Relaxed structures from a DFT study of an interstitial O2 molecule in amorphous InGaZnO4

They can include metastable forms and reference structures, such as a clean host or a free molecule. Learned potentials proposed many of the starting structures, and made any amorphous part.

A periodic cell (Ga24In24O98Zn24, net moment 2 μB), relaxed in r2SCAN:
170
Lattice="12.855 0 0 0 12.855 0 0 0 12.855" pbc="T T T"
O 5.436 7.542 0.17
O 11.232 8.646 0.342
O 8.249 7.431 0.369
O 0.817 7.754 0.374
In 2.826 7.931 0.455
O 3.018 9.996 0.53
Zn 4.763 10.836 0.875
In 7.953 11.523 0.938
O 0.869 4.041 0.985
O 0.236 10.932 0.981
Zn 11.226 10.512 1.092
Ga 5.888 0.781 1.197
Ga 6.652 8.576 1.236
In 5.134 5.785 1.337
Ga 10.254 0.991 1.415
Zn 0.686 0.48 1.465
In 11.736 4.13 1.5
Zn 2.449 3.074 1.587
Zn 12.355 7.488 1.723
O 11.165 6.035 1.772
Zn 9.387 6.735 1.803
O 4.339 1.674 1.868
O 10.036 2.815 1.886
O 8.036 9.664 2.012
O 3.469 6.913 2.113
O 6.171 12.037 2.101
O 2.253 12.227 2.075
O 11.765 0.352 2.174
O 6.518 4.531 2.185
O 5.297 9.502 2.275
O 6.959 1.888 2.369
Zn 8.226 3.458 2.382
O 9.062 12.767 2.355
O 3.704 4.287 2.622
O 6.24 7.082 2.85
In 1.344 10.513 2.752
O 1.578 1.826 2.892
O 10.601 10.493 2.997
In 5.375 3.043 3.197
O 8.788 5.253 3.189
O 0.283 8.593 3.167
In 3.265 0.615 3.358
O 9.91 7.805 3.424
Ga 9.131 9.442 3.44
Ga 2.971 5.694 3.458
Zn 4.61 8.171 3.535
Zn 7.938 0.782 3.674
O 11.979 3.741 3.671
O 1.202 6.093 3.71
Ga 7.032 5.695 3.803
O 2.732 9.341 3.817
In 6.151 10.824 3.766
Zn 11.083 12.284 3.783
Zn 10.347 2.738 4.001
Zn 11.776 9.438 4.2
Ga 1.66 7.89 4.308
O 0.001 11.222 4.358
In 0.341 1.939 4.545
O 8.549 2.482 4.519
O 4.306 11.996 4.476
O 4.292 2.02 4.708
Ga 0.118 4.953 4.669
In 9.882 6.191 4.747
O 11.251 1.185 4.762
O 3.518 6.907 4.783
O 8.011 9.912 4.822
O 6.281 4.288 4.872
O 6.966 12.558 4.984
O 5.361 9.367 5.088
O 7.814 6.724 5.329
Zn 3.641 10.331 5.281
O 1.206 3.668 5.401
O 11.803 6.022 5.555
In 5.213 0.49 5.867
O 10.995 8.978 5.857
O 9.981 11.919 5.92
O 1.131 0.636 5.956
Zn 4.799 3.653 6.003
Ga 0.627 11.756 6.013
O 1.207 8.053 6.074
Zn 8.126 11.5 6.097
In 6.986 8.558 6.168
In 7.83 3.026 6.397
O 9.466 4.888 6.446
O 2.185 10.909 6.408
Zn 10.553 0.888 6.581
Zn 12.271 7.708 6.643
O 3.533 4.781 6.758
Ga 10.732 10.509 6.82
In 3.91 6.842 6.941
O 5.805 2.253 6.956
Ga 1.954 3.884 7.108
Ga 7.934 5.89 7.08
O 5.964 6.995 7.236
Ga 1.978 9.296 7.204
O 8.76 1.347 7.321
O 3.841 9.058 7.349
O 12.342 11.176 7.396
Zn 11.306 5.201 7.509
O 7.108 10.367 7.491
O 11.893 1.87 7.578
O 4.616 12.655 7.722
O 0.57 4.845 7.813
Zn 0.903 1.184 7.893
O 2.522 2.327 7.916
O 7.298 4.388 7.94
O 8.346 7.433 8.023
O 11.529 7.018 8.209
O 9.774 10.077 8.313
In 5.071 10.67 8.254
In 4.474 1.873 8.618
O 2.761 6.944 8.686
O 1.087 9.156 8.745
Ga 8.578 1.141 9.125
Zn 6.671 7.395 9.073
In 10.048 8.083 9.12
Ga 11.484 2.656 9.165
Ga 8.199 10.659 9.183
O 11.103 4.452 9.32
O 1.011 12.595 9.267
In 1.136 5.949 9.454
In 12.657 10.623 9.53
Zn 2.794 12.188 9.69
O 6.922 1.686 9.759
O 3.702 10.58 9.814
O 4.759 3.557 9.875
In 6.83 3.934 9.94
In 2.89 8.708 9.896
O 6.443 11.218 9.88
O 8.894 12.294 9.917
O 9.986 1.938 9.951
O 5.288 8.313 10.074
O 0.112 2.185 10.157
O 4.111 0.718 10.361
O 8.246 9.174 10.376
O 6.558 6.036 10.521
O 11.32 9.153 10.519
O 1.927 4.477 10.721
O 11.796 12.089 10.835
Ga 11.126 5.493 10.861
O 12.642 6.585 10.905
O 9.792 6.786 10.913
In 6.122 0.094 11.001
Ga 0.298 0.493 10.984
Zn 6.285 9.594 11.062
O 1.024 9.686 11.228
Ga 3.595 3.959 11.256
O 8.403 4.165 11.321
Ga 4.996 6.816 11.333
O 3.166 7.317 11.386
Ga 10.084 12.414 11.384
Zn 9.758 2.844 11.693
Zn 8.145 6.056 11.747
O 1.963 12.419 11.73
Ga 12.601 8.316 11.776
In 0.626 3.315 11.899
In 9.538 8.831 12.024
Ga 3.31 0.797 12.117
O 11.336 4.09 12.12
O 4.553 5.151 12.265
O 2.926 2.566 12.393
O 10.014 1.05 12.465
O 5.79 2.614 12.457
O 0.276 1.355 12.65
Ga 1.577 10.802 12.581
O 9.696 11.01 12.625
O 7.238 0.369 12.715
O 6.78 3.241 12.81
O 6.519 10.125 12.821
O 4.691 12.658 12.772

A periodic cell (Ga24In24O98Zn24, net moment 2 μB), relaxed in HSE06:
170
Lattice="12.855 0 0 0 12.855 0 0 0 12.855" pbc="T T T"
O 6.877 3.207 0.004
O 5.487 7.522 0.18
O 8.271 7.426 0.343
O 0.794 7.704 0.346
O 11.237 8.658 0.323
In 2.781 7.921 0.438
O 2.999 9.975 0.548
Zn 4.755 10.818 0.864
In 7.955 11.525 0.927
O 0.836 4.02 0.983
O 0.234 10.928 1.006
Zn 11.216 10.52 1.082
Ga 5.886 0.758 1.22
Ga 6.666 8.607 1.198
Ga 10.231 1.002 1.399
In 5.147 5.801 1.357
Zn 0.673 0.482 1.477
In 11.714 4.142 1.492
Zn 2.422 3.089 1.605
Zn 12.344 7.496 1.713
O 11.154 6.037 1.781
Zn 9.375 6.738 1.808
O 4.343 1.66 1.877
O 10.028 2.821 1.885
O 8.075 9.649 1.952
O 11.742 0.36 2.149
O 3.463 6.915 2.082
O 6.195 12.022 2.111
O 2.235 12.228 2.105
O 6.496 4.524 2.205
O 5.331 9.503 2.277
O 9.047 12.777 2.336
O 6.936 1.882 2.394
Zn 8.215 3.449 2.448
O 3.685 4.29 2.641
In 1.33 10.517 2.765
O 1.575 1.824 2.918
O 6.204 7.054 2.9
O 10.584 10.499 2.996
In 5.354 3.044 3.191
O 8.77 5.264 3.206
O 0.278 8.593 3.17
In 3.262 0.622 3.353
Ga 2.964 5.719 3.44
O 9.886 7.81 3.433
Ga 9.113 9.446 3.422
Zn 4.607 8.182 3.525
Zn 7.929 0.773 3.674
O 11.984 3.736 3.651
O 1.202 6.099 3.715
Ga 7.018 5.684 3.832
O 2.716 9.345 3.804
In 6.127 10.836 3.777
Zn 11.106 12.288 3.761
Zn 10.365 2.713 3.986
Zn 11.763 9.447 4.184
Ga 1.651 7.898 4.316
O 12.851 11.226 4.364
O 8.56 2.481 4.519
O 4.305 12.02 4.47
In 0.349 1.941 4.57
Ga 0.105 4.954 4.644
O 4.296 2.018 4.703
In 9.873 6.197 4.742
O 11.27 1.176 4.764
O 3.493 6.928 4.771
O 7.971 9.906 4.787
O 6.295 4.262 4.884
O 6.956 12.558 4.996
O 5.333 9.39 5.093
Zn 3.616 10.357 5.248
O 1.158 3.673 5.425
O 7.814 6.728 5.353
O 11.795 6.025 5.526
O 10.997 9.001 5.846
In 5.213 0.504 5.864
O 1.116 0.624 5.967
Zn 4.798 3.649 6.005
Ga 0.617 11.748 6.022
O 9.97 11.918 5.961
O 1.205 8.069 6.082
Zn 8.119 11.474 6.085
In 6.949 8.554 6.152
In 7.813 3.028 6.383
O 9.483 4.893 6.433
O 2.176 10.902 6.393
Zn 10.547 0.897 6.584
Zn 12.253 7.709 6.616
O 3.515 4.791 6.713
Ga 10.738 10.509 6.836
In 3.889 6.843 6.918
O 5.787 2.253 6.972
Ga 1.949 3.9 7.106
Ga 7.988 5.885 7.085
O 5.922 7.024 7.21
Ga 1.976 9.307 7.213
O 8.762 1.39 7.325
O 3.831 9.061 7.403
O 12.358 11.14 7.415
Zn 11.326 5.212 7.513
O 7.091 10.35 7.484
O 11.902 1.86 7.584
O 4.621 12.663 7.705
O 0.594 4.869 7.843
Zn 0.915 1.177 7.904
O 2.523 2.344 7.912
O 7.299 4.395 7.918
O 8.319 7.412 8.055
O 11.476 7.038 8.169
In 5.081 10.701 8.245
O 9.746 10.054 8.292
In 4.453 1.867 8.624
O 2.799 6.903 8.688
O 1.16 9.177 8.789
Zn 6.615 7.342 9.043
Ga 8.585 1.146 9.123
In 10.028 8.084 9.117
Ga 11.495 2.649 9.163
Ga 8.208 10.663 9.182
O 11.109 4.44 9.309
O 1.032 12.59 9.285
In 1.194 5.93 9.489
In 12.682 10.607 9.557
O 6.938 1.679 9.771
In 3.004 8.68 9.835
O 3.754 10.574 9.829
Zn 2.799 12.153 9.751
O 10.003 1.923 9.941
O 4.766 3.53 9.896
In 6.833 3.925 9.913
O 6.462 11.242 9.867
O 8.916 12.295 9.895
O 5.303 8.298 10.094
O 0.112 2.183 10.167
O 4.123 0.713 10.372
O 8.262 9.2 10.394
O 6.535 6.012 10.512
O 11.318 9.148 10.495
O 1.942 4.463 10.76
Ga 11.14 5.496 10.833
O 11.803 12.092 10.828
O 12.65 6.591 10.859
O 9.811 6.79 10.898
In 6.124 0.098 11.003
Ga 0.306 0.488 10.98
Zn 6.311 9.608 11.036
Ga 3.614 3.948 11.284
O 8.4 4.165 11.268
O 0.982 9.707 11.26
Ga 5.011 6.809 11.359
O 3.19 7.342 11.386
Ga 10.092 12.421 11.371
Zn 9.763 2.859 11.66
Zn 8.156 6.054 11.702
O 1.98 12.408 11.747
Ga 12.596 8.314 11.755
In 0.621 3.304 11.904
In 9.547 8.828 12.019
Ga 3.317 0.795 12.13
O 11.345 4.103 12.107
O 4.546 5.158 12.293
O 2.95 2.56 12.415
O 10.007 1.057 12.452
O 5.855 2.697 12.499
O 0.315 1.345 12.64
Ga 1.568 10.8 12.602
O 9.693 11.021 12.613
O 7.216 0.364 12.721
O 6.504 10.14 12.806
O 4.691 12.655 12.786

A periodic cell (Ga24In24O98Zn24, charge -1, net moment 1 μB), relaxed in r2SCAN:
170
Lattice="12.855 0 0 0 12.855 0 0 0 12.855" pbc="T T T"
O 6.597 10.054 0.007
O 5.48 7.465 0.158
O 3.183 9.997 0.241
O 0.891 7.813 0.408
O 11.28 8.714 0.371
O 8.283 7.576 0.486
In 2.907 7.97 0.474
Zn 4.805 10.888 0.818
Ga 5.913 0.902 0.991
O 0.92 3.967 1.024
O 0.328 10.789 0.985
In 7.914 11.522 0.97
Zn 11.269 10.651 1.155
In 5.082 5.717 1.272
Ga 6.643 8.53 1.3
Ga 10.282 0.931 1.41
Zn 0.682 0.427 1.476
Zn 8.177 3.583 1.5
In 11.772 4.13 1.508
Zn 2.497 3.01 1.605
O 11.233 6.057 1.693
Zn 12.387 7.537 1.723
O 4.314 1.727 1.793
Zn 9.428 6.662 1.808
O 10.121 2.74 1.875
O 6.06 12.139 2.012
O 2.295 12.153 2.009
O 11.719 12.849 2.02
O 7.046 1.964 2.136
O 6.529 4.558 2.077
O 3.491 6.88 2.107
O 5.186 9.47 2.206
O 7.805 9.814 2.319
O 9.039 12.762 2.35
O 3.737 4.266 2.63
O 6.292 7.086 2.83
In 1.329 10.517 2.826
O 1.549 1.717 2.894
O 10.565 10.451 3.031
In 5.475 3.025 3.111
O 8.844 5.189 3.159
O 0.289 8.581 3.213
In 3.332 0.566 3.255
O 9.909 7.774 3.42
Ga 3.003 5.673 3.471
Zn 4.655 8.132 3.541
Ga 9.117 9.399 3.521
Zn 7.902 0.876 3.574
In 6.147 10.812 3.632
O 11.923 3.774 3.686
Ga 7.085 5.628 3.716
O 1.237 6.08 3.726
O 2.746 9.321 3.825
Zn 11.002 12.258 3.817
Zn 10.18 2.832 3.907
Zn 11.758 9.412 4.209
Ga 1.682 7.871 4.321
O 12.834 11.228 4.372
O 4.297 11.949 4.434
In 0.285 1.939 4.527
O 11.178 1.226 4.639
O 4.361 1.971 4.606
O 8.52 2.357 4.673
Ga 0.107 4.962 4.663
In 9.874 6.152 4.744
O 6.247 4.273 4.779
O 3.564 6.89 4.787
O 6.984 12.498 4.859
O 5.462 9.369 5.015
O 8.216 9.788 5.054
O 1.207 3.653 5.346
O 7.809 6.635 5.341
Zn 3.692 10.282 5.296
O 11.805 6.055 5.537
In 5.256 0.442 5.786
Zn 4.76 3.63 5.881
O 11.03 8.961 5.886
O 9.995 11.934 5.876
O 0.946 0.663 6.027
Ga 0.598 11.75 6.039
O 1.249 8.022 6.091
Zn 8.12 11.491 6.057
In 7.005 8.508 6.182
O 2.17 10.908 6.378
Zn 10.487 0.945 6.491
In 7.773 2.94 6.473
O 9.519 4.872 6.495
Zn 12.301 7.704 6.649
O 3.528 4.754 6.726
Ga 10.694 10.504 6.797
O 5.734 2.241 6.905
In 3.921 6.822 6.964
Ga 1.933 3.875 7.062
Ga 7.967 5.832 7.093
O 3.873 9.062 7.217
Ga 2.002 9.296 7.201
O 5.987 6.977 7.295
O 8.719 1.264 7.369
O 12.299 11.167 7.4
Zn 11.301 5.207 7.515
O 7.111 10.365 7.508
O 4.639 12.609 7.629
O 11.714 1.909 7.653
O 0.551 4.869 7.715
O 2.402 2.303 7.885
Zn 0.731 1.218 7.95
O 7.316 4.342 7.994
O 8.413 7.356 8.058
In 5.089 10.644 8.236
O 11.622 7.021 8.258
O 9.784 10.07 8.321
In 4.353 1.808 8.506
O 2.708 6.978 8.674
O 1.058 9.181 8.714
Zn 6.788 7.325 9.138
Ga 8.55 1.172 9.175
Ga 11.354 2.717 9.249
In 10.085 8.062 9.153
Ga 8.203 10.66 9.177
O 0.93 12.579 9.272
O 11.203 4.545 9.39
In 1.01 5.989 9.376
In 12.592 10.625 9.509
O 6.833 1.678 9.653
O 4.557 3.561 9.702
O 3.662 10.517 9.721
Zn 2.704 12.104 9.659
In 6.592 3.858 9.929
O 6.435 11.183 9.896
O 8.909 12.325 9.919
O 9.713 2.3 10.017
In 2.762 8.703 9.972
O 5.395 8.226 10.103
O 4.03 0.647 10.229
O 12.844 2.134 10.176
O 8.291 9.177 10.38
O 11.309 9.157 10.543
O 6.698 5.903 10.599
O 1.813 4.501 10.652
In 6.076 0.116 10.931
O 11.734 12.057 10.862
Ga 0.233 0.459 11.014
Ga 11.186 5.54 10.972
O 12.667 6.664 10.95
O 9.776 6.755 10.981
Ga 3.487 3.973 11.148
Zn 6.346 9.558 11.089
O 1.024 9.71 11.201
Ga 5.022 6.784 11.32
O 3.196 7.316 11.399
Ga 10.024 12.369 11.441
O 1.934 12.422 11.698
Ga 12.628 8.371 11.836
Zn 9.785 2.918 11.899
In 0.643 3.273 11.906
Ga 3.299 0.81 11.994
Zn 8.182 6.024 11.961
O 6.516 3.251 12.108
O 11.477 4.09 12.13
In 9.571 8.844 12.058
O 5.676 2.24 12.22
O 4.498 5.117 12.166
O 2.853 2.559 12.271
O 10.053 1.044 12.451
O 7.301 0.259 12.594
Ga 1.641 10.802 12.575
O 0.244 1.32 12.68
O 8.752 4.342 12.669
O 9.677 10.991 12.692
O 4.682 12.687 12.662

A periodic cell (Ga24In24O98Zn24, charge -1, net moment 1 μB), relaxed in HSE06:
170
Lattice="12.855 0 0 0 12.855 0 0 0 12.855" pbc="T T T"
O 6.605 10.055 0.003
O 5.559 7.432 0.154
O 11.293 8.723 0.347
O 3.161 9.978 0.278
O 0.873 7.766 0.378
O 8.312 7.6 0.485
In 2.866 7.957 0.469
Zn 4.811 10.864 0.795
Ga 5.905 0.895 0.992
O 0.888 3.945 1.027
O 0.332 10.768 1.004
In 7.908 11.525 0.968
Zn 11.267 10.661 1.161
In 5.115 5.729 1.277
Ga 6.665 8.54 1.29
Ga 10.263 0.933 1.405
Zn 0.665 0.433 1.49
Zn 8.159 3.578 1.486
In 11.75 4.143 1.499
Zn 2.472 3.022 1.634
O 11.236 6.059 1.732
Zn 12.384 7.549 1.715
O 4.312 1.714 1.8
Zn 9.426 6.658 1.818
O 10.12 2.739 1.872
O 6.053 12.13 2
O 2.27 12.163 2.03
O 11.698 12.845 2.003
O 7.025 1.96 2.143
O 6.523 4.546 2.087
O 3.511 6.876 2.07
O 5.201 9.455 2.192
O 7.792 9.834 2.34
O 9.02 12.771 2.34
O 3.728 4.267 2.637
In 1.329 10.524 2.839
O 1.541 1.718 2.92
O 6.299 7.062 2.856
O 10.545 10.456 3.033
In 5.458 3.022 3.102
In 3.323 0.57 3.25
O 8.846 5.191 3.186
O 0.294 8.586 3.213
Ga 3.014 5.696 3.445
O 9.887 7.783 3.424
Zn 4.677 8.131 3.537
Ga 9.103 9.406 3.534
Zn 7.886 0.873 3.578
In 6.114 10.821 3.611
O 11.924 3.773 3.669
Ga 7.09 5.608 3.742
O 1.255 6.09 3.71
O 2.737 9.323 3.815
Zn 11.006 12.266 3.812
Zn 10.17 2.834 3.905
Zn 11.756 9.428 4.189
Ga 1.679 7.878 4.326
O 12.827 11.246 4.362
O 4.282 11.955 4.423
In 0.274 1.954 4.54
O 11.177 1.236 4.64
O 4.361 1.96 4.6
Ga 0.103 4.977 4.618
O 8.514 2.343 4.696
In 9.896 6.169 4.735
O 6.232 4.245 4.771
O 3.56 6.903 4.768
O 6.957 12.487 4.863
O 5.48 9.382 4.996
O 8.243 9.741 5.097
Zn 3.688 10.277 5.286
O 1.159 3.67 5.365
O 7.823 6.596 5.382
O 11.835 6.096 5.483
In 5.229 0.432 5.779
Zn 4.743 3.638 5.876
O 11.064 8.994 5.877
O 9.976 11.938 5.886
O 0.916 0.671 6.028
Zn 8.101 11.462 6.043
Ga 0.573 11.761 6.034
O 1.271 8.026 6.101
In 6.99 8.481 6.174
O 2.143 10.92 6.341
Zn 10.47 0.952 6.493
In 7.711 2.882 6.472
O 9.623 4.891 6.485
Zn 12.306 7.714 6.639
O 3.509 4.776 6.708
Ga 10.689 10.513 6.796
O 5.689 2.233 6.917
In 3.882 6.851 6.939
Ga 1.922 3.894 7.055
Ga 8.105 5.792 7.105
O 3.86 9.107 7.191
Ga 1.996 9.331 7.194
O 5.913 7.037 7.272
O 8.706 1.273 7.389
O 12.289 11.179 7.409
Zn 11.355 5.231 7.528
O 7.095 10.358 7.517
O 4.629 12.606 7.619
O 11.701 1.896 7.674
O 0.58 4.902 7.761
O 2.387 2.319 7.873
Zn 0.718 1.215 7.954
O 7.349 4.326 7.961
O 8.384 7.322 8.087
O 11.553 7.059 8.222
In 5.095 10.653 8.232
O 9.763 10.066 8.302
In 4.309 1.794 8.506
O 2.732 6.999 8.686
O 1.092 9.23 8.725
Zn 6.712 7.246 9.084
Ga 8.555 1.175 9.192
In 10.056 8.078 9.151
Ga 8.204 10.67 9.172
Ga 11.347 2.717 9.258
O 0.938 12.58 9.287
O 11.196 4.54 9.386
In 1.108 5.955 9.429
In 12.592 10.629 9.51
O 6.839 1.672 9.671
O 4.557 3.534 9.713
O 3.686 10.505 9.72
Zn 2.705 12.08 9.69
In 6.583 3.837 9.893
O 6.441 11.189 9.897
O 8.918 12.328 9.921
O 9.709 2.311 10.027
In 2.772 8.713 9.978
O 5.423 8.201 10.129
O 4.031 0.643 10.232
O 12.833 2.136 10.193
O 8.328 9.21 10.394
O 11.32 9.162 10.523
O 6.699 5.851 10.58
O 1.847 4.479 10.7
In 6.072 0.107 10.931
Ga 11.205 5.551 10.942
O 12.686 6.67 10.9
O 11.735 12.057 10.859
Ga 0.233 0.455 11.011
O 9.799 6.766 10.978
Zn 6.392 9.545 11.076
Ga 3.521 3.94 11.189
O 1.032 9.703 11.211
Ga 5.04 6.777 11.336
O 3.22 7.337 11.408
Ga 10.027 12.369 11.444
O 1.941 12.404 11.705
Ga 12.627 8.368 11.812
Zn 9.795 2.938 11.905
In 0.641 3.259 11.918
Zn 8.2 6.029 11.939
Ga 3.295 0.798 11.999
O 6.585 3.182 12.078
O 11.494 4.113 12.121
In 9.589 8.852 12.057
O 5.666 2.286 12.238
O 4.512 5.117 12.181
O 2.856 2.54 12.288
O 10.045 1.047 12.449
O 7.279 0.252 12.593
Ga 1.633 10.793 12.59
O 0.268 1.306 12.672
O 8.783 4.373 12.697
O 9.673 10.998 12.697
O 4.683 12.687 12.655

A periodic cell (Ga24In24O98Zn24, charge -2), relaxed in r2SCAN:
170
Lattice="12.855 0 0 0 12.855 0 0 0 12.855" pbc="T T T"
O 6.623 10.043 0.019
O 5.934 2.664 0.222
O 5.449 7.497 0.185
O 11.314 8.633 0.33
O 0.925 7.816 0.406
O 3.094 10.026 0.406
O 8.293 7.471 0.482
In 2.956 7.96 0.491
Zn 4.808 10.875 0.842
Zn 7.776 3.262 0.967
O 0.883 3.96 1.049
O 0.244 10.956 1.01
In 7.936 11.557 0.989
Ga 5.859 0.898 1.084
Zn 11.258 10.444 1.139
In 5.187 5.692 1.311
Ga 6.655 8.53 1.31
Zn 0.706 0.453 1.495
Ga 10.292 1.056 1.519
In 11.712 4.108 1.454
O 11.194 6.054 1.523
Zn 2.512 2.986 1.636
O 9.877 2.885 1.711
Zn 12.424 7.459 1.702
Zn 9.42 6.624 1.897
O 4.273 1.637 1.965
O 6.079 12.083 2.011
O 6.727 4.564 2.051
O 3.564 6.88 2.122
O 2.26 12.198 2.124
O 5.205 9.457 2.227
O 7.027 1.861 2.31
O 7.828 9.816 2.313
O 11.828 0.53 2.366
O 9.112 12.779 2.432
O 3.784 4.271 2.577
O 6.392 7.082 2.842
In 1.332 10.51 2.815
O 1.539 1.808 2.953
O 10.575 10.48 2.996
In 5.493 3.033 3.137
O 0.301 8.544 3.181
In 3.229 0.615 3.438
O 9.003 5.212 3.397
O 9.94 7.82 3.398
Ga 3.057 5.661 3.459
Ga 9.123 9.436 3.529
O 11.79 3.827 3.592
Zn 4.71 8.113 3.551
Zn 7.989 0.913 3.713
Ga 7.175 5.603 3.746
O 1.283 6.043 3.706
In 6.144 10.827 3.659
Zn 9.816 3.24 3.807
O 2.736 9.34 3.845
Zn 10.868 12.327 3.831
Zn 11.762 9.397 4.177
In 12.839 1.908 4.338
Ga 1.7 7.857 4.315
O 12.786 11.172 4.335
O 4.326 11.968 4.49
Ga 0.063 4.942 4.564
O 10.844 1.399 4.663
O 4.359 2.006 4.701
O 6.016 4.462 4.666
O 8.29 2.534 4.765
O 3.557 6.926 4.761
In 9.952 6.372 4.914
O 7.023 12.486 4.915
O 5.49 9.356 5.021
O 8.247 9.758 5.093
Zn 3.712 10.285 5.305
O 0.954 3.571 5.377
O 11.931 6.133 5.502
O 7.853 6.611 5.459
In 5.298 0.476 5.819
O 11.027 8.873 5.846
O 10.052 11.881 5.841
O 0.763 0.655 5.872
Zn 4.758 3.661 5.903
Ga 0.54 11.729 5.978
O 1.31 8.055 6.104
Zn 8.157 11.47 6.104
In 7.003 8.474 6.227
O 2.16 10.99 6.346
Zn 10.515 0.944 6.499
O 3.405 4.765 6.595
O 9.711 4.952 6.564
In 7.797 2.83 6.705
Zn 12.388 7.714 6.71
Ga 10.697 10.423 6.769
O 5.75 2.29 6.945
In 3.855 6.824 6.902
Ga 1.849 3.839 6.984
Ga 8.154 5.764 7.197
O 3.874 9.153 7.233
Ga 2.013 9.392 7.188
O 5.872 7.013 7.28
O 8.748 1.084 7.396
O 12.322 11.043 7.374
O 7.117 10.368 7.542
Zn 11.457 5.218 7.568
O 11.773 1.85 7.662
O 4.65 12.672 7.665
Zn 0.774 1.15 7.823
O 2.403 2.269 7.779
O 0.62 4.873 7.871
O 7.486 4.314 8.141
O 8.318 7.36 8.113
O 11.509 7.065 8.216
O 9.76 10.051 8.293
In 5.12 10.718 8.269
In 4.338 1.897 8.523
O 2.836 6.961 8.704
O 1.149 9.188 8.735
Zn 6.605 7.225 9.085
Ga 8.674 1.038 9.216
Ga 11.47 2.676 9.245
In 10.019 8.066 9.16
Ga 8.208 10.65 9.215
O 0.941 12.566 9.227
O 11.153 4.477 9.38
In 12.627 10.583 9.51
O 7 1.649 9.647
O 4.674 3.661 9.61
In 1.352 5.831 9.565
Zn 2.727 12.149 9.636
O 3.706 10.575 9.771
In 2.899 8.713 9.93
O 6.466 11.25 9.941
O 9.921 2.061 10.03
O 8.997 12.224 9.995
O 5.343 8.262 10.142
O 4.003 0.709 10.247
O 0.104 2.153 10.199
In 6.748 3.765 10.217
O 8.309 9.168 10.411
O 11.335 9.101 10.529
O 6.636 5.928 10.608
O 2.071 4.347 10.778
Ga 11.233 5.502 10.913
O 12.756 6.571 10.918
O 11.801 12.014 10.882
In 6.102 0.247 10.982
Ga 0.275 0.45 10.994
O 9.811 6.706 10.998
Zn 6.346 9.588 11.091
O 1.026 9.687 11.218
Ga 3.8 3.747 11.285
Ga 5.005 6.768 11.353
O 3.164 7.305 11.397
Ga 10.108 12.309 11.511
O 5.548 2.568 11.686
O 1.944 12.384 11.69
Zn 9.841 2.804 11.835
Ga 12.672 8.296 11.788
Zn 8.182 5.993 11.886
Ga 3.303 0.764 12.04
In 0.732 3.239 11.953
O 8.26 4 11.955
O 11.415 4.047 12.107
In 9.572 8.774 12.071
O 4.548 5.133 12.244
O 2.87 2.484 12.43
O 10.117 0.966 12.547
Ga 1.575 10.787 12.59
O 7.318 0.309 12.657
O 0.252 1.283 12.676
O 9.699 10.925 12.738
O 4.711 12.681 12.682
